Relaxed structures from a DFT study of interstitial H in amorphous Ga-Zn oxide (Ga:Zn = 5:1)

They can include metastable forms and reference structures, such as a clean host or a free molecule. Learned potentials proposed many of the starting structures, and made any amorphous part.

A periodic cell (Ga60HO102Zn12, charge +1), relaxed in HSE06:
175
Lattice="12.8622 0 0 0 12.8622 0 0 0 12.8622" pbc="T T T"
Ga 4.377 1.582 0
O 2.645 2.177 0.111
O 12.244 6.557 0.065
O 9.589 8.299 0.104
O 10.554 1.117 0.282
O 2.123 5.71 0.326
O 7.988 5.596 0.549
O 6.689 8.322 0.456
Ga 2.527 9.873 0.497
O 7.809 1.18 0.556
O 4.965 5.966 0.66
O 1.082 8.719 0.771
Ga 8.191 7.337 0.926
O 3.856 8.699 1.028
Ga 9.836 9.954 0.978
O 5.725 11.064 1.037
O 0.436 0.323 1.08
O 2.794 11.515 1.27
O 10.5 4.704 1.37
O 0.366 3.948 1.475
Ga 3.472 5.523 1.574
Ga 12.189 5.482 1.617
Ga 11.589 0.681 1.719
O 4.549 1.016 1.803
Ga 6.629 9.663 1.789
O 8.319 10.437 1.895
Ga 7.468 1.766 2.24
Zn 4.516 11.972 2.242
Zn 12.736 8.523 2.255
O 10.959 9.356 2.308
O 3.267 3.825 2.394
O 10.772 12.12 2.442
Ga 1.599 12.442 2.374
O 6.16 3.012 2.69
Ga 1.478 3.244 2.705
Ga 10.325 3.485 2.747
O 8.444 7.729 2.686
Ga 4.439 2.477 2.867
O 8.556 3.154 2.912
O 12.674 6.652 2.933
O 0.554 11.004 2.882
O 11.388 2.004 3.021
Zn 4.021 8.281 2.984
O 3.163 6.522 3.067
Zn 8.978 11.821 3.138
O 1.728 1.503 3.179
O 5.899 8.75 3.208
O 7.649 0.325 3.359
O 5.951 5.792 3.436
Ga 7.212 4.364 3.574
Ga 11.677 10.879 3.571
Ga 9.585 8.753 3.828
Ga 7.011 7.383 4.028
O 2.537 12.099 4.044
O 5.277 11.716 4.087
O 10.846 4.434 4.247
O 12.804 9.147 4.247
O 3.186 9.536 4.208
O 1.179 4.268 4.259
Ga 1.502 10.235 4.375
O 9.988 10.529 4.353
O 8.191 5.669 4.482
Ga 2.287 5.764 4.47
Ga 2.612 0.907 4.716
O 4.13 1.967 4.679
O 10.626 7.477 4.707
Ga 12.514 7.362 4.802
Ga 6.71 12.551 4.803
Zn 11.311 1.282 4.888
Ga 9.873 5.848 5.034
O 8.105 8.566 5.025
O 12.094 12.319 5.006
Ga 12.426 4.242 5.199
Ga 5.303 5.489 5.166
O 1.51 7.183 5.249
Ga 4.364 10.554 5.183
O 6.29 3.893 5.318
O 9.663 0.678 5.681
O 3.573 5.119 5.682
O 5.784 7.103 5.752
O 7.786 11.459 5.805
Ga 5.317 2.488 6.023
O 12.319 5.83 6.022
Zn 9.92 11.631 6.015
O 6.536 1.063 6.094
O 12.352 2.643 6.068
H 7.536 3.542 6.196
Ga 7.341 9.713 6.196
O 1.245 10.64 6.234
O 1.665 0.924 6.269
O 5.521 9.602 6.281
Ga 0.477 12.338 6.335
Ga 8.313 1.216 6.736
O 3.773 11.482 6.707
O 8.251 3.122 6.761
O 9.95 5.649 6.895
O 3.058 8.615 7.034
Ga 1.51 7.6 7.059
Ga 4.818 7.952 7.101
O 12.557 8.062 7.106
Ga 0.897 2.332 7.215
O 10.637 10.315 7.192
O 4.742 3.265 7.573
Ga 3.414 4.92 7.569
Ga 11.427 6.66 7.609
Zn 12.469 10.047 7.646
Ga 2.541 10.296 7.688
Ga 9.208 4.285 7.79
O 2.079 3.615 7.855
O 7.859 9.149 7.882
O 12.764 12.163 8.024
O 4.7 6.172 8.147
O 2.007 6.223 8.16
Ga 4.922 11.717 8.16
Ga 9.601 9.437 8.348
O 8.743 0.563 8.388
O 4.549 0.514 8.745
O 10.102 7.686 8.743
O 6.557 11.218 8.738
O 1.16 9.533 8.764
O 10.235 3.231 8.855
O 5.097 8.591 8.877
O 0.643 1.804 8.951
O 8.166 5.239 8.985
Ga 4.882 2.255 9.131
O 12.152 5.767 9.069
O 3.558 10.862 9.213
Ga 6.679 9.448 9.413
Ga 9.817 1.55 9.475
Ga 0.093 0.035 9.703
Ga 1.857 3.003 9.688
Ga 1.026 6.059 9.695
Ga 8.768 6.865 9.732
Zn 8.026 12.07 9.679
O 6.569 2.52 9.835
Ga 5.353 6.856 9.817
O 9.438 10.539 9.838
Ga 7.054 4.269 10.068
Zn 11.186 4.542 10.072
O 7.216 7.732 10.115
Zn 3.411 0.09 10.31
O 11.318 0.862 10.31
O 3.46 2.4 10.261
Ga 3.962 9.479 10.466
O 12.538 11.172 10.536
O 1.365 4.511 10.607
Ga 0.723 9.512 10.569
O 5.776 5.325 10.741
O 1.119 7.514 10.832
O 1.594 0.077 10.894
O 8.847 1.294 11.038
O 5.62 10.1 11.034
Ga 10.868 10.608 10.985
O 4.299 7.707 11.149
O 9.856 6.2 11.176
O 11.723 8.938 11.199
O 2.392 9.868 11.487
O 8.001 3.84 11.631
O 7.603 12.022 11.604
O 10.742 3.731 11.68
O 4.7 0.073 11.825
Ga 11.379 2.036 11.799
Ga 7.287 2.104 11.765
O 0.278 2.368 11.882
Ga 10.947 7.497 11.982
Ga 5.925 11.553 12.137
Ga 9.046 0.031 12.488
Ga 1.339 0.998 12.451
Zn 1.42 3.91 12.545
Ga 9.412 4.746 12.534
O 5.727 2.785 12.558
Ga 1.173 7.162 12.637
O 10.134 11.27 12.566
Zn 6.209 4.749 12.699
Ga 5 7.693 12.855

A periodic cell (Ga60HO102Zn12, charge -1), relaxed in r2SCAN:
175
Lattice="12.8622 0 0 0 12.8622 0 0 0 12.8622" pbc="T T T"
Ga 4.998 7.694 0.003
O 2.625 2.154 0.134
O 12.23 6.542 0.078
O 9.571 8.296 0.083
O 10.555 1.114 0.266
O 2.116 5.705 0.324
O 7.815 1.192 0.509
O 7.974 5.589 0.519
O 6.689 8.323 0.459
Ga 2.539 9.88 0.511
O 4.965 5.962 0.657
O 1.08 8.726 0.768
Ga 8.185 7.323 0.922
O 0.411 0.274 1.049
Ga 9.844 9.948 0.979
O 5.729 11.049 1.046
O 3.853 8.689 1.054
O 2.806 11.532 1.273
O 10.464 4.693 1.41
O 0.354 3.92 1.459
Ga 3.469 5.522 1.574
Ga 12.17 5.453 1.634
Ga 11.578 0.661 1.714
O 4.613 1.014 1.736
Ga 6.633 9.653 1.814
O 8.33 10.411 1.914
Ga 7.471 1.753 2.209
Zn 4.535 12 2.241
O 3.249 3.813 2.318
Zn 12.755 8.51 2.262
O 10.97 9.312 2.289
O 10.764 12.083 2.428
Ga 1.584 12.439 2.384
O 6.202 3.079 2.517
Ga 1.481 3.198 2.686
O 8.452 7.678 2.684
Ga 4.498 2.51 2.773
Ga 10.302 3.459 2.791
O 0.567 10.95 2.832
O 12.697 6.635 2.935
O 11.407 1.99 3.015
O 8.563 3.059 3.035
Zn 4.042 8.246 3.014
O 3.147 6.51 3.078
O 1.653 1.448 3.172
O 5.913 8.722 3.226
Zn 8.979 11.801 3.187
O 7.605 0.268 3.276
O 5.934 5.752 3.45
Ga 11.691 10.849 3.571
Ga 7.164 4.24 3.736
Ga 9.583 8.704 3.825
Ga 7.001 7.293 4.038
O 5.278 11.715 4.076
O 2.517 12.07 4.065
O 1.177 4.237 4.242
O 3.195 9.513 4.212
O 10.868 4.441 4.251
O 12.791 9.139 4.259
O 10.005 10.473 4.35
Ga 1.511 10.224 4.368
O 4.124 1.977 4.474
O 8.165 5.622 4.504
Ga 2.259 5.752 4.486
Ga 2.673 0.91 4.699
O 10.628 7.425 4.708
Ga 12.509 7.341 4.815
Ga 6.72 12.571 4.803
Zn 11.33 1.239 4.873
O 12.145 12.283 4.943
O 8.118 8.472 5.036
Ga 9.84 5.801 5.074
O 6.028 3.78 5.241
Ga 12.433 4.21 5.215
Ga 5.233 5.434 5.175
O 1.51 7.214 5.234
Ga 4.367 10.56 5.176
O 9.679 0.581 5.571
O 5.749 7.067 5.743
O 7.798 11.366 5.691
O 3.497 5.169 5.753
Zn 9.86 11.585 6.022
O 6.646 1.054 6.056
Ga 5.193 2.363 6.136
O 12.349 2.607 6.076
O 12.383 5.797 6.054
O 1.651 0.906 6.226
Ga 7.332 9.657 6.155
O 1.251 10.61 6.24
O 5.513 9.581 6.266
Ga 0.488 12.317 6.305
Ga 8.411 1.346 6.646
O 8.449 3.133 6.572
O 3.782 11.483 6.716
H 4.14 1.378 6.762
O 9.971 5.665 6.928
O 3.056 8.614 7.045
Ga 1.524 7.573 7.062
Ga 4.818 7.946 7.112
O 12.564 8.052 7.117
Ga 0.931 2.311 7.201
O 10.643 10.281 7.165
Ga 3.482 4.909 7.644
Ga 11.439 6.641 7.622
Zn 12.475 10.036 7.648
Ga 9.182 4.22 7.726
Ga 2.551 10.298 7.697
O 4.874 3.554 7.795
O 2.092 3.591 7.875
O 7.855 9.126 7.861
O 12.755 12.14 8
O 2.019 6.211 8.187
O 4.695 6.283 8.181
Ga 4.941 11.766 8.155
O 8.829 0.541 8.302
Ga 9.597 9.425 8.336
O 6.589 11.241 8.706
O 10.12 7.692 8.768
O 1.167 9.534 8.777
O 4.661 0.506 8.915
O 0.654 1.763 8.94
O 10.244 3.271 8.918
O 5.099 8.665 8.892
O 8.166 5.234 8.95
O 12.157 5.775 9.103
Ga 4.859 2.305 9.15
O 3.556 10.904 9.221
Ga 9.84 1.554 9.423
Ga 6.704 9.486 9.408
Zn 8.036 12.143 9.635
Ga 0.095 0.015 9.686
Ga 1.84 2.981 9.705
Ga 1.032 6.051 9.713
Ga 8.763 6.844 9.706
O 6.584 2.495 9.849
Ga 5.385 6.891 9.833
O 9.42 10.538 9.821
Ga 7.043 4.265 10.021
Zn 11.131 4.583 10.101
O 7.23 7.751 10.116
Zn 3.409 0.045 10.331
O 11.325 0.839 10.3
O 3.433 2.366 10.312
Ga 3.981 9.495 10.45
O 12.528 11.158 10.521
O 1.383 4.508 10.628
Ga 0.731 9.506 10.582
O 5.799 5.342 10.748
O 1.122 7.518 10.846
O 1.592 0.027 10.896
O 8.857 1.267 10.987
O 5.639 10.111 11.036
Ga 10.852 10.593 10.969
O 9.858 6.176 11.162
O 4.301 7.718 11.158
O 11.722 8.929 11.209
O 2.406 9.876 11.494
O 8.024 3.828 11.595
O 7.617 12.002 11.58
Ga 7.283 2.101 11.711
O 10.793 3.747 11.739
O 4.687 0.037 11.846
Ga 11.387 2.03 11.776
O 0.298 2.347 11.837
Ga 10.937 7.482 11.978
Ga 5.941 11.554 12.149
Ga 1.336 0.966 12.445
Ga 9.051 0.03 12.46
O 5.708 2.797 12.498
Ga 9.403 4.719 12.543
Zn 1.414 3.893 12.553
O 10.141 11.262 12.558
Zn 6.213 4.733 12.704
Ga 1.161 7.156 12.651
Ga 4.37 1.584 12.817

A periodic cell (Ga60HO102Zn12, charge -1), relaxed in HSE06:
175
Lattice="12.8622 0 0 0 12.8622 0 0 0 12.8622" pbc="T T T"
Ga 5 7.691 0.007
O 2.625 2.151 0.106
O 12.226 6.548 0.075
O 9.578 8.295 0.09
O 10.565 1.092 0.263
O 2.117 5.711 0.311
O 7.829 1.204 0.522
O 7.986 5.599 0.516
O 6.692 8.316 0.459
Ga 2.539 9.872 0.511
O 4.959 5.962 0.656
O 1.089 8.715 0.769
Ga 8.191 7.327 0.925
Ga 9.843 9.945 0.979
O 5.748 11.051 1.04
O 0.42 0.271 1.058
O 3.861 8.693 1.051
O 2.807 11.512 1.289
O 10.475 4.681 1.402
O 0.368 3.938 1.467
Ga 3.461 5.523 1.565
Ga 12.168 5.455 1.627
Ga 11.583 0.657 1.714
O 4.582 1.02 1.755
Ga 6.634 9.646 1.807
O 8.332 10.394 1.917
Ga 7.488 1.752 2.224
Zn 4.546 11.996 2.236
O 3.252 3.812 2.306
Zn 12.751 8.515 2.256
O 10.972 9.322 2.285
O 10.774 12.082 2.432
Ga 1.59 12.433 2.388
O 6.208 3.054 2.555
Ga 1.488 3.207 2.689
O 8.458 7.675 2.684
Ga 4.496 2.515 2.789
Ga 10.306 3.463 2.79
O 0.571 10.951 2.847
O 12.683 6.638 2.924
O 11.393 1.984 3.009
O 8.568 3.068 3.033
Zn 4.039 8.253 3.016
O 3.152 6.505 3.07
O 1.649 1.457 3.168
O 5.919 8.707 3.213
Zn 8.986 11.787 3.176
O 7.62 0.262 3.28
O 5.949 5.744 3.47
Ga 11.695 10.85 3.571
Ga 7.172 4.234 3.755
Ga 9.584 8.702 3.826
Ga 7.01 7.288 4.034
O 5.277 11.721 4.088
O 2.513 12.085 4.068
O 1.183 4.248 4.239
O 10.876 4.445 4.245
O 3.195 9.527 4.215
O 12.8 9.133 4.254
O 10.015 10.465 4.347
Ga 1.51 10.225 4.373
O 4.095 2.011 4.49
O 8.178 5.619 4.506
Ga 2.275 5.75 4.482
Ga 2.66 0.924 4.692
O 10.629 7.425 4.703
Ga 12.509 7.334 4.793
Ga 6.732 12.563 4.802
Zn 11.333 1.234 4.873
O 12.155 12.281 4.948
O 8.114 8.473 5.028
Ga 9.85 5.803 5.074
Ga 12.439 4.219 5.207
Ga 5.253 5.433 5.192
O 1.505 7.196 5.229
Ga 4.365 10.568 5.185
O 6.04 3.78 5.256
O 9.693 0.575 5.598
O 3.51 5.179 5.749
O 7.796 11.351 5.684
O 5.761 7.06 5.763
O 6.665 1.056 6.034
O 12.37 5.805 6.041
Zn 9.858 11.57 6.019
Ga 5.201 2.355 6.131
O 12.361 2.619 6.065
O 1.648 0.911 6.223
Ga 7.323 9.646 6.151
O 1.255 10.612 6.24
O 5.507 9.568 6.255
Ga 0.498 12.317 6.307
Ga 8.416 1.347 6.647
O 8.461 3.129 6.575
O 3.781 11.464 6.733
H 4.177 1.336 6.765
O 9.976 5.663 6.927
Ga 1.52 7.554 7.05
O 3.046 8.599 7.05
Ga 4.81 7.939 7.112
O 12.573 8.045 7.129
Ga 0.926 2.31 7.197
O 10.643 10.288 7.188
Ga 3.481 4.904 7.635
Ga 11.441 6.643 7.62
Zn 12.481 10.035 7.64
Ga 9.18 4.225 7.72
Ga 2.549 10.281 7.703
O 4.86 3.537 7.782
O 2.088 3.594 7.858
O 7.858 9.132 7.855
O 12.769 12.149 8
O 2.012 6.202 8.183
O 4.684 6.276 8.187
Ga 4.923 11.756 8.177
O 8.809 0.56 8.317
Ga 9.593 9.424 8.34
O 6.576 11.223 8.695
O 10.11 7.69 8.761
O 1.16 9.549 8.786
O 4.673 0.495 8.937
O 0.654 1.775 8.935
O 10.238 3.271 8.906
O 5.093 8.654 8.888
O 8.169 5.226 8.956
Ga 4.866 2.297 9.14
O 12.153 5.779 9.102
O 3.55 10.886 9.225
Ga 9.832 1.563 9.427
Ga 6.695 9.473 9.392
Zn 8.023 12.13 9.615
Ga 0.088 0.022 9.684
Ga 1.846 2.992 9.68
Ga 1.028 6.051 9.709
Ga 8.761 6.841 9.701
Ga 5.379 6.89 9.831
O 9.418 10.534 9.824
O 6.577 2.505 9.86
Ga 7.043 4.267 10.027
Zn 11.127 4.575 10.087
O 7.227 7.746 10.096
O 11.324 0.858 10.289
O 3.43 2.366 10.281
Zn 3.401 0.084 10.35
Ga 3.983 9.497 10.459
O 12.517 11.164 10.527
O 1.378 4.502 10.614
Ga 0.727 9.517 10.583
O 5.8 5.345 10.743
O 1.113 7.514 10.842
O 1.575 0.044 10.896
O 8.877 1.306 11.009
O 5.643 10.116 11.029
Ga 10.847 10.594 10.973
O 9.855 6.187 11.161
O 4.315 7.727 11.161
O 11.719 8.935 11.214
O 2.403 9.867 11.498
O 8.006 3.842 11.607
O 7.594 12.061 11.56
Ga 7.286 2.108 11.723
O 10.771 3.745 11.726
Ga 11.367 2.032 11.777
O 4.671 0.033 11.87
O 0.27 2.351 11.871
Ga 10.935 7.486 11.975
Ga 5.939 11.558 12.141
Ga 1.319 0.975 12.446
Ga 9.047 0.042 12.455
O 5.71 2.786 12.513
Zn 1.415 3.891 12.546
Ga 9.402 4.726 12.537
Ga 1.155 7.155 12.643
O 10.109 11.257 12.551
Zn 6.212 4.737 12.698
Ga 4.37 1.581 12.838

A periodic cell (Ga60HO102Zn12, charge -1), relaxed in r2SCAN:
175
Lattice="12.8622 0 0 0 12.8622 0 0 0 12.8622" pbc="T T T"
Ga 4.397 1.54 0.02
O 2.657 2.128 0.057
O 12.257 6.567 0.149
O 9.593 8.286 0.145
O 10.478 1.098 0.314
O 2.128 5.65 0.252
O 7.76 1.245 0.526
O 7.97 5.583 0.486
O 4.957 6.133 0.52
Ga 2.461 9.886 0.529
O 6.698 8.388 0.555
O 1.044 8.684 0.825
Ga 8.158 7.327 0.913
O 3.767 8.681 1.046
Ga 9.814 9.943 1.006
O 0.399 0.268 1.077
O 2.731 11.578 1.158
O 5.688 11.137 1.286
O 0.348 3.911 1.423
O 10.471 4.685 1.364
Ga 3.523 5.594 1.486
Ga 12.171 5.431 1.646
Ga 11.57 0.669 1.728
O 4.572 1.042 1.827
Ga 6.643 9.715 1.909
O 8.345 10.464 1.976
Ga 7.43 1.784 2.228
Zn 12.659 8.394 2.249
O 3.276 3.871 2.325
O 10.963 9.345 2.318
Zn 4.407 12.019 2.426
Ga 1.601 12.452 2.376
O 6.156 3.114 2.505
O 10.776 12.117 2.499
Ga 1.495 3.265 2.658
Ga 10.286 3.463 2.745
O 8.448 7.741 2.675
Ga 4.47 2.548 2.856
O 11.379 2.003 3.014
O 8.529 3.138 2.956
O 3.128 6.544 3.014
O 12.691 6.564 2.995
Zn 4.051 8.282 2.962
O 0.614 11.027 3.021
O 1.672 1.532 3.169
Zn 8.986 11.834 3.243
O 7.626 0.333 3.328
O 5.918 5.877 3.3
O 5.892 8.78 3.296
Ga 7.163 4.391 3.542
Ga 11.689 10.861 3.602
Ga 9.582 8.738 3.846
O 2.802 12.212 3.847
Ga 7.01 7.371 4.013
O 1.134 4.269 4.21
O 10.82 4.423 4.235
O 12.725 9.078 4.204
O 3.193 9.529 4.204
O 5.343 11.658 4.185
O 8.154 5.702 4.408
Ga 2.163 5.824 4.39
Ga 1.459 10.008 4.399
O 10.016 10.494 4.398
Ga 2.684 0.964 4.652
O 4.181 2.035 4.656
O 10.594 7.429 4.737
Ga 6.735 12.587 4.835
Zn 11.281 1.253 4.871
Ga 12.474 7.346 4.903
Ga 5.133 5.544 4.981
Ga 9.809 5.798 5.037
O 8.102 8.534 5.045
O 12.07 12.3 5.04
O 6.112 3.992 5.096
Ga 12.399 4.199 5.182
O 1.513 7.276 5.249
Ga 4.323 10.57 5.243
O 3.441 5.164 5.599
O 9.63 0.694 5.659
O 5.739 7.072 5.702
O 7.852 11.443 5.731
O 6.586 1.128 6.035
Ga 5.466 2.594 6.01
O 12.293 2.59 6.03
O 12.373 5.77 6.044
Ga 7.308 9.742 6.13
Zn 9.917 11.671 6.052
O 1.667 0.896 6.173
O 1.186 10.516 6.195
O 5.492 9.596 6.325
Ga 0.538 12.267 6.287
O 3.517 11.532 6.649
Ga 8.345 1.318 6.798
O 9.946 5.564 6.874
O 8.082 3.088 6.982
O 12.528 8.038 7.015
Ga 1.519 7.617 7.105
Ga 4.861 7.918 7.091
O 3.104 8.596 7.12
Ga 0.843 2.241 7.157
O 10.688 10.354 7.183
O 4.642 3.266 7.492
Ga 3.324 4.806 7.462
Ga 11.379 6.633 7.561
Zn 12.496 10.018 7.61
O 1.889 3.638 7.737
Ga 4.964 12.328 7.683
Ga 9.194 4.185 7.798
O 7.913 9.302 7.831
Ga 2.587 10.295 7.756
O 0.061 12.113 8.02
O 4.553 6.07 8.065
O 1.941 6.214 8.198
O 8.798 0.408 8.367
Ga 9.664 9.486 8.359
O 10.146 7.714 8.663
O 1.151 9.437 8.745
H 6.275 11.285 8.703
O 4.069 0.701 8.8
O 0.6 1.781 8.93
O 10.293 3.155 8.895
O 5.362 8.322 8.893
O 8.26 5.27 9.02
O 12.043 5.786 9.047
Ga 4.705 2.379 9.161
O 3.603 10.765 9.279
Ga 6.917 9.163 9.419
Ga 9.801 1.472 9.459
Ga 1.738 3.079 9.615
O 6.592 10.97 9.6
Ga 0.131 0.01 9.701
Ga 0.897 6.069 9.681
O 6.455 2.548 9.804
Ga 4.938 6.665 9.765
Ga 8.954 6.832 9.794
O 9.549 10.589 9.852
Ga 7.068 4.282 9.994
Zn 8.165 12.049 9.95
Zn 11.393 4.366 10.082
O 3.434 3.184 10.17
O 11.292 0.769 10.338
Zn 3.463 12.508 10.328
O 7.731 7.954 10.457
O 12.57 11.159 10.529
O 0.901 4.448 10.575
Ga 0.663 9.459 10.562
Ga 3.821 9.454 10.552
O 5.869 5.431 10.699
O 1.048 7.482 10.849
O 1.657 0.068 10.861
O 8.678 1.056 10.964
O 4.031 7.624 11.072
Ga 10.91 10.633 11.051
O 9.981 6.143 11.236
O 11.714 8.932 11.236
O 2.238 9.865 11.529
O 8.018 3.789 11.552
Ga 7.216 2.103 11.71
O 10.736 3.635 11.684
O 5.193 9.827 11.695
O 4.749 0.03 11.818
Ga 11.372 1.946 11.82
O 0.27 2.255 11.912
O 7.62 11.738 11.935
Ga 10.964 7.491 12.054
Ga 5.858 11.443 12.333
Ga 1.373 0.903 12.456
O 5.665 2.821 12.494
Zn 1.378 3.854 12.499
Ga 9.415 4.71 12.491
O 10.21 11.276 12.641
Ga 8.967 12.838 12.609
Zn 6.165 4.81 12.665
Ga 1.187 7.143 12.658
Ga 5.01 7.973 12.724

A periodic cell (Ga60HO102Zn12, charge -1), relaxed in HSE06:
175
Lattice="12.8622 0 0 0 12.8622 0 0 0 12.8622" pbc="T T T"
Ga 4.391 1.543 0.017
O 2.655 2.133 0.02
O 2.129 5.657 0.236
O 12.25 6.577 0.156
O 9.601 8.296 0.154
O 10.484 1.078 0.311
O 7.775 1.259 0.537
O 7.989 5.599 0.481
O 4.954 6.131 0.517
Ga 2.456 9.873 0.544
O 6.699 8.387 0.551
O 1.049 8.67 0.836
Ga 8.166 7.338 0.909
Ga 9.814 9.95 1.013
O 0.406 0.268 1.088
O 3.765 8.675 1.052
O 2.727 11.553 1.183
O 5.7 11.143 1.299
O 0.363 3.933 1.429
O 10.482 4.664 1.353
Ga 3.515 5.597 1.475
Ga 12.165 5.432 1.641
Ga 11.569 0.661 1.728
O 4.544 1.05 1.822
Ga 6.643 9.71 1.905
O 8.343 10.455 1.978
Ga 7.445 1.78 2.241
O 3.279 3.873 2.312
Zn 12.652 8.394 2.25
O 10.962 9.354 2.321
Zn 4.408 12.025 2.432
Ga 1.6 12.441 2.381
O 6.163 3.092 2.538
O 10.776 12.113 2.5
Ga 1.501 3.277 2.658
Ga 10.288 3.463 2.745
O 8.456 7.741 2.671
Ga 4.468 2.551 2.85
O 11.362 1.993 3.009
O 8.533 3.14 2.958
O 3.131 6.537 3.008
O 12.666 6.563 2.991
Zn 4.046 8.287 2.973
O 0.61 11.027 3.039
O 1.669 1.548 3.164
Zn 8.983 11.821 3.244
O 7.626 0.326 3.333
O 5.931 5.865 3.32
O 5.897 8.764 3.282
Ga 7.171 4.381 3.56
Ga 11.687 10.865 3.605
Ga 9.586 8.733 3.848
O 2.792 12.23 3.85
Ga 7.021 7.364 4
O 1.141 4.278 4.207
O 10.827 4.424 4.229
O 12.735 9.064 4.2
O 3.188 9.54 4.215
O 5.323 11.674 4.207
O 8.168 5.699 4.401
Ga 2.189 5.813 4.391
Ga 1.453 10.007 4.408
O 10.024 10.486 4.4
Ga 2.672 0.982 4.641
O 4.174 2.044 4.649
O 10.596 7.428 4.739
Ga 6.733 12.584 4.84
Zn 11.28 1.25 4.877
Ga 12.477 7.332 4.886
Ga 5.162 5.539 5.004
Ga 9.818 5.796 5.038
O 8.097 8.532 5.03
O 12.075 12.301 5.043
O 6.133 3.99 5.117
Ga 12.406 4.203 5.174
O 1.515 7.25 5.245
Ga 4.309 10.581 5.263
O 3.463 5.158 5.596
O 9.635 0.689 5.68
O 5.746 7.072 5.715
O 7.851 11.428 5.707
O 6.599 1.137 6.019
Ga 5.465 2.586 5.997
O 12.302 2.597 6.021
O 12.363 5.771 6.032
Ga 7.301 9.734 6.115
Zn 9.917 11.662 6.053
O 1.661 0.899 6.162
O 1.176 10.515 6.194
O 5.487 9.592 6.316
Ga 0.543 12.265 6.288
O 3.495 11.513 6.676
Ga 8.346 1.318 6.802
O 9.953 5.559 6.871
O 8.097 3.082 6.994
O 12.545 8.026 7.018
Ga 1.523 7.588 7.09
Ga 4.858 7.916 7.088
O 3.096 8.581 7.134
Ga 0.839 2.235 7.152
O 10.696 10.362 7.202
O 4.643 3.249 7.48
Ga 3.333 4.786 7.457
Ga 11.384 6.633 7.556
Zn 12.506 10.009 7.591
O 1.889 3.634 7.71
Ga 4.959 12.342 7.679
Ga 9.205 4.184 7.797
O 7.928 9.303 7.808
Ga 2.586 10.276 7.782
O 0.068 12.132 8.018
O 4.533 6.058 8.07
O 1.928 6.201 8.2
O 8.781 0.418 8.38
Ga 9.667 9.485 8.359
O 10.15 7.715 8.65
H 6.275 11.245 8.701
O 4.08 0.708 8.824
O 1.142 9.457 8.761
O 0.608 1.793 8.927
O 10.305 3.143 8.876
O 5.393 8.287 8.869
O 8.282 5.261 9.03
O 12.033 5.792 9.048
Ga 4.713 2.386 9.158
O 3.59 10.75 9.307
Ga 6.932 9.138 9.385
Ga 9.796 1.474 9.459
Ga 1.746 3.098 9.584
O 6.594 10.936 9.584
Ga 0.122 0.016 9.699
Ga 0.884 6.076 9.679
O 6.452 2.566 9.812
Ga 4.934 6.663 9.757
Ga 8.975 6.826 9.788
O 9.549 10.588 9.849
Zn 8.15 12.04 9.943
Ga 7.074 4.289 9.997
O 3.438 3.227 10.126
Zn 11.434 4.321 10.055
O 11.293 0.789 10.331
Zn 3.447 12.514 10.332
O 7.765 7.963 10.434
O 12.554 11.169 10.534
O 0.883 4.439 10.553
Ga 0.651 9.474 10.568
Ga 3.806 9.467 10.591
O 5.882 5.447 10.689
O 1.636 0.077 10.867
O 1.037 7.481 10.851
O 8.685 1.082 10.972
O 4.052 7.64 11.066
Ga 10.9 10.635 11.054
O 9.984 6.16 11.245
O 11.713 8.943 11.245
O 2.218 9.856 11.55
O 8.005 3.807 11.565
Ga 7.224 2.117 11.722
O 10.714 3.631 11.658
O 5.171 9.844 11.729
O 4.724 0.024 11.834
Ga 11.352 1.95 11.823
O 0.242 2.263 11.946
O 7.592 11.785 11.918
Ga 10.963 7.502 12.059
Ga 5.845 11.454 12.348
Ga 1.354 0.916 12.457
O 5.667 2.814 12.5
Zn 1.377 3.855 12.491
Ga 9.422 4.721 12.479
O 10.179 11.274 12.633
Ga 8.959 12.849 12.599
Zn 6.177 4.825 12.655
Ga 1.176 7.143 12.655
Ga 5.009 7.972 12.732
